Relaxed structures from a DFT study of COH adsorbed on N/Ti-terminated TiN(100)

They can include metastable forms and reference structures, such as a clean host or a free molecule. Learned potentials proposed many of the starting structures, and made any amorphous part.

A slab (CHN48OTi48), relaxed in rev-vdW-DF2 with the first 48 atoms held:
99
Lattice="10.7848 0 0 -4.148 9.9552 0 0 0 22.5" pbc="T T F"
N 0.01 0 6
Ti 2.084 0.415 6
N 4.158 0.83 6
Ti 6.232 1.244 6
N 8.306 1.659 6
Ti -0.405 2.074 6
N 1.669 2.489 6
Ti 3.743 2.904 6
N 5.817 3.318 6
Ti 7.891 3.733 6
N -0.82 4.148 6
Ti 1.254 4.563 6
N 3.328 4.978 6
Ti 5.402 5.392 6
N 7.476 5.807 6
Ti -1.234 6.222 6
N 0.84 6.637 6
Ti 2.914 7.052 6
N 4.988 7.466 6
Ti 7.062 7.881 6
N -1.649 8.296 6
Ti 0.425 8.711 6
N 2.499 9.126 6
Ti 4.573 9.54 6
Ti 0.01 0 8.115
N 2.084 0.415 8.115
Ti 4.158 0.83 8.115
N 6.232 1.244 8.115
Ti 8.306 1.659 8.115
N -0.405 2.074 8.115
Ti 1.669 2.489 8.115
N 3.743 2.904 8.115
Ti 5.817 3.318 8.115
N 7.891 3.733 8.115
Ti -0.82 4.148 8.115
N 1.254 4.563 8.115
Ti 3.328 4.978 8.115
N 5.402 5.392 8.115
Ti 7.476 5.807 8.115
N -1.234 6.222 8.115
Ti 0.84 6.637 8.115
N 2.914 7.052 8.115
Ti 4.988 7.466 8.115
N 7.062 7.881 8.115
Ti -1.649 8.296 8.115
N 0.425 8.711 8.115
Ti 2.499 9.126 8.115
N 4.573 9.54 8.115
N 0.009 0.001 10.248
Ti 2.083 0.412 10.228
N 4.162 0.831 10.235
Ti 6.233 1.234 10.21
N 8.306 1.656 10.24
Ti -0.402 2.081 10.221
N 1.669 2.493 10.235
Ti 3.737 2.893 10.205
N 5.815 3.312 10.236
Ti 7.892 3.74 10.209
N -0.823 4.152 10.241
Ti 1.245 4.56 10.21
N 3.324 4.973 10.236
Ti 5.409 5.402 10.212
Ti -1.254 6.224 10.231
N 0.837 6.636 10.24
Ti 2.919 7.055 10.209
N -1.647 8.295 10.248
Ti 0.43 8.716 10.221
N 2.504 9.124 10.241
Ti 4.582 9.523 10.231
N 7.477 5.803 10.265
N 4.985 7.465 10.266
Ti 7.045 7.853 10.271
Ti 0.003 0.126 12.238
Ti 4.166 0.846 12.229
Ti 8.289 1.662 12.23
Ti 1.682 2.503 12.229
Ti 5.801 3.299 12.221
Ti -0.81 4.143 12.237
Ti 3.317 4.955 12.221
Ti 0.85 6.622 12.23
Ti -1.53 8.338 12.238
Ti 2.491 9.133 12.237
N 5.367 5.339 12.313
Ti 7.478 5.724 12.324
Ti 4.91 7.437 12.324
N 7.085 7.915 12.346
N 2.089 0.422 12.383
N 6.236 1.241 12.383
N -0.41 2.095 12.397
N 3.741 2.9 12.38
N 7.882 3.726 12.4
N 1.25 4.565 12.383
N -1.235 6.234 12.39
N 2.912 7.041 12.4
N 0.446 8.714 12.397
N 4.585 9.545 12.391
C 6.749 7.411 13.579
O 7.291 8.223 14.618
H 7.01 7.826 15.459

A slab (CHN48OTi48), relaxed in rev-vdW-DF2 with the first 48 atoms held:
99
Lattice="10.7848 0 0 -4.148 9.9552 0 0 0 22.5" pbc="T T F"
N 0.01 0 6
Ti 2.084 0.415 6
N 4.158 0.83 6
Ti 6.232 1.244 6
N 8.306 1.659 6
Ti -0.405 2.074 6
N 1.669 2.489 6
Ti 3.743 2.904 6
N 5.817 3.318 6
Ti 7.891 3.733 6
N -0.82 4.148 6
Ti 1.254 4.563 6
N 3.328 4.978 6
Ti 5.402 5.392 6
N 7.476 5.807 6
Ti -1.234 6.222 6
N 0.84 6.637 6
Ti 2.914 7.052 6
N 4.988 7.466 6
Ti 7.062 7.881 6
N -1.649 8.296 6
Ti 0.425 8.711 6
N 2.499 9.126 6
Ti 4.573 9.54 6
Ti 0.01 0 8.115
N 2.084 0.415 8.115
Ti 4.158 0.83 8.115
N 6.232 1.244 8.115
Ti 8.306 1.659 8.115
N -0.405 2.074 8.115
Ti 1.669 2.489 8.115
N 3.743 2.904 8.115
Ti 5.817 3.318 8.115
N 7.891 3.733 8.115
Ti -0.82 4.148 8.115
N 1.254 4.563 8.115
Ti 3.328 4.978 8.115
N 5.402 5.392 8.115
Ti 7.476 5.807 8.115
N -1.234 6.222 8.115
Ti 0.84 6.637 8.115
N 2.914 7.052 8.115
Ti 4.988 7.466 8.115
N 7.062 7.881 8.115
Ti -1.649 8.296 8.115
N 0.425 8.711 8.115
Ti 2.499 9.126 8.115
N 4.573 9.54 8.115
N 0.008 0 10.247
Ti 6.226 1.241 10.209
N 8.309 1.66 10.24
Ti -0.385 2.072 10.231
Ti 3.736 2.893 10.212
N 5.822 3.323 10.236
Ti 7.901 3.736 10.21
N -0.816 4.143 10.241
Ti 1.253 4.556 10.209
N 3.331 4.984 10.236
Ti 5.409 5.402 10.205
N 7.477 5.803 10.235
Ti -1.237 6.215 10.221
N 0.839 6.639 10.24
Ti 2.913 7.062 10.21
N 4.984 7.465 10.235
Ti 7.063 7.883 10.228
N -1.648 8.294 10.247
Ti 0.415 8.728 10.231
N 2.493 9.127 10.241
Ti 4.567 9.535 10.221
Ti 2.102 0.442 10.271
N 4.161 0.831 10.265
N 1.669 2.492 10.265
Ti 8.296 1.674 12.23
Ti 5.828 3.341 12.221
Ti -0.829 4.152 12.237
Ti 3.344 4.997 12.221
Ti 7.464 5.793 12.229
Ti 0.857 6.634 12.231
Ti 4.98 7.449 12.229
Ti -1.642 8.171 12.238
Ti 2.507 9.119 12.237
Ti 6.528 9.914 12.237
N 2.061 0.381 12.347
Ti 4.235 0.859 12.325
Ti 1.668 2.571 12.325
N 3.779 2.957 12.313
N 6.234 1.255 12.4
N -0.405 2.062 12.39
N 7.896 3.731 12.383
N 1.264 4.569 12.401
N 5.405 5.396 12.38
N -1.229 6.201 12.398
N 2.91 7.055 12.383
N 7.057 7.874 12.383
N 0.413 8.707 12.391
N 4.552 9.537 12.397
C 2.397 0.884 13.579
O 1.854 0.07 14.617
H 2.124 0.473 15.46

A slab (CHN48OTi48), relaxed in rev-vdW-DF2 with the first 48 atoms held:
99
Lattice="10.7848 0 0 -4.148 9.9552 0 0 0 22.5" pbc="T T F"
N 0.01 0 6
Ti 2.084 0.415 6
N 4.158 0.83 6
Ti 6.232 1.244 6
N 8.306 1.659 6
Ti -0.405 2.074 6
N 1.669 2.489 6
Ti 3.743 2.904 6
N 5.817 3.318 6
Ti 7.891 3.733 6
N -0.82 4.148 6
Ti 1.254 4.563 6
N 3.328 4.978 6
Ti 5.402 5.392 6
N 7.476 5.807 6
Ti -1.234 6.222 6
N 0.84 6.637 6
Ti 2.914 7.052 6
N 4.988 7.466 6
Ti 7.062 7.881 6
N -1.649 8.296 6
Ti 0.425 8.711 6
N 2.499 9.126 6
Ti 4.573 9.54 6
Ti 0.01 0 8.115
N 2.084 0.415 8.115
Ti 4.158 0.83 8.115
N 6.232 1.244 8.115
Ti 8.306 1.659 8.115
N -0.405 2.074 8.115
Ti 1.669 2.489 8.115
N 3.743 2.904 8.115
Ti 5.817 3.318 8.115
N 7.891 3.733 8.115
Ti -0.82 4.148 8.115
N 1.254 4.563 8.115
Ti 3.328 4.978 8.115
N 5.402 5.392 8.115
Ti 7.476 5.807 8.115
N -1.234 6.222 8.115
Ti 0.84 6.637 8.115
N 2.914 7.052 8.115
Ti 4.988 7.466 8.115
N 7.062 7.881 8.115
Ti -1.649 8.296 8.115
N 0.425 8.711 8.115
Ti 2.499 9.126 8.115
N 4.573 9.54 8.115
N 0.008 0 10.242
Ti 6.224 1.241 10.21
N 8.307 1.661 10.24
Ti -0.384 2.073 10.229
Ti 3.737 2.894 10.208
N 5.822 3.324 10.235
Ti 7.902 3.737 10.209
N -0.816 4.143 10.241
Ti 1.254 4.554 10.21
N 3.331 4.985 10.235
Ti 5.41 5.404 10.204
N 7.477 5.803 10.235
Ti -1.238 6.211 10.219
N 0.84 6.639 10.24
Ti 2.913 7.063 10.209
N 4.983 7.465 10.235
Ti 7.062 7.881 10.232
N -1.648 8.294 10.242
Ti 0.416 8.73 10.229
N 2.493 9.127 10.241
Ti 4.564 9.533 10.219
Ti 2.1 0.439 10.298
N 4.158 0.831 10.268
N 1.67 2.489 10.268
Ti 8.293 1.675 12.23
Ti 5.829 3.343 12.219
Ti -0.828 4.148 12.238
Ti 3.347 4.998 12.219
Ti 7.463 5.791 12.23
Ti 0.86 6.631 12.23
Ti 4.978 7.448 12.23
Ti -1.635 8.162 12.224
Ti 2.502 9.118 12.238
Ti 6.517 9.916 12.224
Ti 4.236 0.87 12.326
Ti 1.677 2.577 12.326
N 3.783 2.964 12.303
N 2.044 0.354 12.418
N 6.233 1.256 12.398
N -0.404 2.059 12.389
N 7.897 3.731 12.382
N 1.265 4.568 12.398
N 5.406 5.398 12.378
N -1.226 6.197 12.393
N 2.909 7.056 12.382
N 7.056 7.874 12.405
N 0.411 8.705 12.389
N 4.546 9.538 12.393
C 2.425 0.927 13.607
H -2.654 9.484 14.628
O 2.033 0.338 14.803

A slab (CHN48OTi48), relaxed in rev-vdW-DF2 with the first 48 atoms held:
99
Lattice="10.7848 0 0 -4.148 9.9552 0 0 0 22.5" pbc="T T F"
N 0.01 0 6
Ti 2.084 0.415 6
N 4.158 0.83 6
Ti 6.232 1.244 6
N 8.306 1.659 6
Ti -0.405 2.074 6
N 1.669 2.489 6
Ti 3.743 2.904 6
N 5.817 3.318 6
Ti 7.891 3.733 6
N -0.82 4.148 6
Ti 1.254 4.563 6
N 3.328 4.978 6
Ti 5.402 5.392 6
N 7.476 5.807 6
Ti -1.234 6.222 6
N 0.84 6.637 6
Ti 2.914 7.052 6
N 4.988 7.466 6
Ti 7.062 7.881 6
N -1.649 8.296 6
Ti 0.425 8.711 6
N 2.499 9.126 6
Ti 4.573 9.54 6
Ti 0.01 0 8.115
N 2.084 0.415 8.115
Ti 4.158 0.83 8.115
N 6.232 1.244 8.115
Ti 8.306 1.659 8.115
N -0.405 2.074 8.115
Ti 1.669 2.489 8.115
N 3.743 2.904 8.115
Ti 5.817 3.318 8.115
N 7.891 3.733 8.115
Ti -0.82 4.148 8.115
N 1.254 4.563 8.115
Ti 3.328 4.978 8.115
N 5.402 5.392 8.115
Ti 7.476 5.807 8.115
N -1.234 6.222 8.115
Ti 0.84 6.637 8.115
N 2.914 7.052 8.115
Ti 4.988 7.466 8.115
N 7.062 7.881 8.115
Ti -1.649 8.296 8.115
N 0.425 8.711 8.115
Ti 2.499 9.126 8.115
N 4.573 9.54 8.115
Ti 2.925 7.052 10.149
Ti 2.077 0.418 10.209
N 4.153 0.834 10.237
Ti 6.234 1.235 10.211
N 8.308 1.654 10.241
Ti -0.407 2.075 10.211
N 1.668 2.491 10.242
Ti 3.744 2.921 10.214
N 5.823 3.319 10.24
Ti 7.898 3.732 10.208
N -0.814 4.147 10.238
Ti 1.274 4.577 10.242
Ti 5.376 5.408 10.232
N 7.479 5.804 10.241
Ti -1.216 6.224 10.218
N 0.853 6.645 10.249
Ti 7.029 7.868 10.223
N -1.659 8.297 10.239
Ti 0.438 8.708 10.214
Ti 4.564 9.514 10.247
N -4.144 9.952 10.242
N 3.328 4.986 10.273
N 4.977 7.462 10.252
N 2.496 9.117 10.256
Ti 0 0.01 12.232
Ti 4.136 0.839 12.224
Ti 8.316 1.659 12.232
Ti 1.649 2.481 12.234
Ti 5.849 3.311 12.227
Ti -0.81 4.141 12.228
Ti 7.493 5.788 12.227
Ti -1.666 8.311 12.223
N 5.462 5.35 12.327
Ti 0.756 6.642 12.258
Ti 5.074 7.46 12.333
Ti 2.464 9.211 12.268
N 2.071 0.418 12.378
N 6.231 1.247 12.386
N -0.405 2.074 12.38
N 3.747 2.896 12.397
N 7.905 3.724 12.372
N 1.259 4.571 12.396
Ti 3.369 4.856 12.358
N -1.238 6.223 12.389
N 7.063 7.878 12.377
N 0.387 8.732 12.358
N 4.568 9.538 12.409
N 2.672 7.251 13.024
C 3.442 6.462 13.754
O 4.491 7.157 14.487
H 4.15 8.059 14.698

A slab (CHN48OTi48), relaxed in rev-vdW-DF2 with the first 48 atoms held:
99
Lattice="10.7848 0 0 -4.148 9.9552 0 0 0 22.5" pbc="T T F"
N 0.01 0 6
Ti 2.084 0.415 6
N 4.158 0.83 6
Ti 6.232 1.244 6
N 8.306 1.659 6
Ti -0.405 2.074 6
N 1.669 2.489 6
Ti 3.743 2.904 6
N 5.817 3.318 6
Ti 7.891 3.733 6
N -0.82 4.148 6
Ti 1.254 4.563 6
N 3.328 4.978 6
Ti 5.402 5.392 6
N 7.476 5.807 6
Ti -1.234 6.222 6
N 0.84 6.637 6
Ti 2.914 7.052 6
N 4.988 7.466 6
Ti 7.062 7.881 6
N -1.649 8.296 6
Ti 0.425 8.711 6
N 2.499 9.126 6
Ti 4.573 9.54 6
Ti 0.01 0 8.115
N 2.084 0.415 8.115
Ti 4.158 0.83 8.115
N 6.232 1.244 8.115
Ti 8.306 1.659 8.115
N -0.405 2.074 8.115
Ti 1.669 2.489 8.115
N 3.743 2.904 8.115
Ti 5.817 3.318 8.115
N 7.891 3.733 8.115
Ti -0.82 4.148 8.115
N 1.254 4.563 8.115
Ti 3.328 4.978 8.115
N 5.402 5.392 8.115
Ti 7.476 5.807 8.115
N -1.234 6.222 8.115
Ti 0.84 6.637 8.115
N 2.914 7.052 8.115
Ti 4.988 7.466 8.115
N 7.062 7.881 8.115
Ti -1.649 8.296 8.115
N 0.425 8.711 8.115
Ti 2.499 9.126 8.115
N 4.573 9.54 8.115
N 0.009 0.003 10.234
Ti 2.084 0.414 10.205
N 4.156 0.828 10.239
Ti 6.232 1.245 10.201
N 8.308 1.663 10.236
Ti -0.402 2.078 10.205
N 1.668 2.485 10.234
Ti 3.743 2.903 10.216
N 5.821 3.319 10.236
Ti 7.894 3.736 10.212
N -0.821 4.147 10.238
Ti 1.254 4.569 10.229
N 3.331 4.975 10.237
Ti 5.396 5.401 10.23
N 7.476 5.806 10.238
Ti -1.235 6.221 10.217
Ti 7.055 7.878 10.213
N -1.648 8.298 10.236
Ti 0.446 8.707 10.232
Ti 4.558 9.533 10.228
N 0.836 6.638 10.253
Ti 2.918 7.048 10.293
N 4.99 7.466 10.252
N 2.498 9.124 10.272
Ti 0.015 0.018 12.22
Ti 4.132 0.831 12.23
Ti 8.331 1.672 12.225
Ti 1.652 2.471 12.227
Ti 5.841 3.311 12.228
Ti -0.819 4.132 12.231
Ti 3.353 4.836 12.22
Ti 7.483 5.79 12.233
Ti -1.666 8.309 12.223
Ti 0.732 6.622 12.256
Ti 5.085 7.502 12.26
Ti 2.478 9.26 12.329
N 2.079 0.413 12.378
N 6.235 1.255 12.398
N -0.403 2.076 12.381
N 3.747 2.873 12.394
N 7.895 3.734 12.381
N 1.252 4.545 12.396
N 5.409 5.378 12.396
N -1.241 6.216 12.386
N 7.066 7.881 12.386
N 0.397 8.717 12.354
N 4.599 9.567 12.351
N 2.934 6.919 12.513
C 2.816 7.656 13.64
H 3.078 6.11 14.771
O 2.916 7.084 14.866
